Relaxed structures: Im-3m Mo(100) on Im-3m Fe(100)

4 cells of Mo(100) on 5 of Fe(100), with [010] along [02-1]; the film is strained by +1.4% and +1.4% in the plane and −0.8% along its normal. The learned potential PET-MAD placed the film on the substrate, for up to three pairs of terminations. DFT then relaxed up to 6 Å on each side of the interface, with the rest of the substrate held and the rest of the film rigid, and the same atoms of each slab alone.

The interface (Fe45Mo32), relaxed in r2SCAN+rVV10:
77
Lattice="2.855 5.7099 0 -5.7099 2.855 0 0 0 38.4" pbc="T T F"
Fe 0 0 7.269
Fe -2.855 2.855 7.269
Fe 0 2.855 7.269
Fe -2.855 5.71 7.269
Fe 0 5.71 7.269
Fe -1.427 1.427 8.697
Fe -4.282 4.282 8.697
Fe -1.428 4.282 8.697
Fe 1.427 4.282 8.697
Fe -1.427 7.137 8.697
Fe 0 0 10.124
Fe -2.855 2.855 10.124
Fe 0 2.855 10.124
Fe -2.855 5.71 10.124
Fe 0 5.71 10.124
Fe -1.427 1.427 11.552
Fe -4.282 4.282 11.552
Fe -1.428 4.282 11.552
Fe 1.427 4.282 11.552
Fe -1.427 7.137 11.552
Fe 0 0 12.979
Fe -2.855 2.855 12.979
Fe 0 2.855 12.979
Fe -2.855 5.71 12.979
Fe 0 5.71 12.979
Fe -1.423 1.42 14.393
Fe -4.282 4.282 14.396
Fe -1.432 4.29 14.393
Fe 1.42 4.278 14.393
Fe -1.42 7.142 14.393
Fe -0.024 2.84 15.822
Fe -2.831 2.87 15.822
Fe -2.87 5.734 15.822
Fe 0 5.71 15.805
Fe -2.84 8.541 15.822
Fe -1.427 1.34 17.249
Fe -4.282 4.282 17.238
Fe 1.34 4.282 17.249
Fe -1.428 4.37 17.249
Fe -1.34 7.138 17.249
Fe -0.125 2.743 18.605
Fe -2.73 2.965 18.606
Fe -2.966 5.836 18.606
Fe -2.744 8.44 18.605
Fe -0.001 5.709 18.886
Mo -0.85 0.987 20.468
Mo -3.845 2.006 20.468
Mo 0.986 3.702 20.468
Mo -2.01 4.721 20.468
Mo -4.285 4.281 21.94
Mo -1.43 2.854 22.012
Mo -0.003 5.709 21.962
Mo -2.857 7.136 22.011
Mo -0.719 0.727 23.566
Mo -3.586 2.138 23.566
Mo 0.725 3.569 23.567
Mo -2.142 4.981 23.567
Mo -1.43 2.854 25.095
Mo -4.285 4.281 25.081
Mo -0.003 5.709 25.085
Mo -2.858 7.136 25.095
Mo -0.717 0.712 26.672
Mo -3.572 2.14 26.672
Mo 0.71 3.567 26.672
Mo -2.145 4.995 26.672
Mo -1.429 2.856 28.188
Mo -4.284 4.283 28.188
Mo -0.001 5.711 28.188
Mo -2.857 7.138 28.188
Mo -0.714 0.714 29.835
Mo -3.569 2.141 29.835
Mo 0.713 3.569 29.835
Mo -2.142 4.996 29.835
Mo -1.42 2.859 31.156
Mo -4.275 4.286 31.156
Mo 0.007 5.714 31.156
Mo -2.848 7.141 31.156

The strained slab of Im-3m Mo(100) alone (Mo32), relaxed in r2SCAN+rVV10:
32
Lattice="2.855 5.7099 0 -5.7099 2.855 0 0 0 24" pbc="T T F"
Mo -0.719 0.712 6.724
Mo -3.574 2.14 6.724
Mo 0.709 3.567 6.724
Mo -2.146 4.995 6.724
Mo -1.437 2.853 8.061
Mo -4.292 4.28 8.061
Mo -0.009 5.708 8.061
Mo -2.864 7.135 8.061
Mo -0.724 0.712 9.712
Mo -3.579 2.139 9.712
Mo 0.704 3.567 9.712
Mo -2.151 4.994 9.712
Mo -1.438 2.853 11.189
Mo -4.293 4.28 11.189
Mo -0.01 5.708 11.189
Mo -2.865 7.136 11.189
Mo -0.725 0.712 12.793
Mo -3.58 2.139 12.793
Mo 0.702 3.566 12.793
Mo -2.153 4.994 12.793
Mo -1.437 2.855 14.31
Mo -4.292 4.283 14.31
Mo -0.009 5.71 14.31
Mo -2.864 7.138 14.31
Mo -0.722 0.713 15.957
Mo -3.577 2.14 15.957
Mo 0.706 3.568 15.957
Mo -2.15 4.995 15.957
Mo -1.428 2.858 17.277
Mo -4.283 4.285 17.277
Mo -0.001 5.713 17.277
Mo -2.856 7.14 17.277
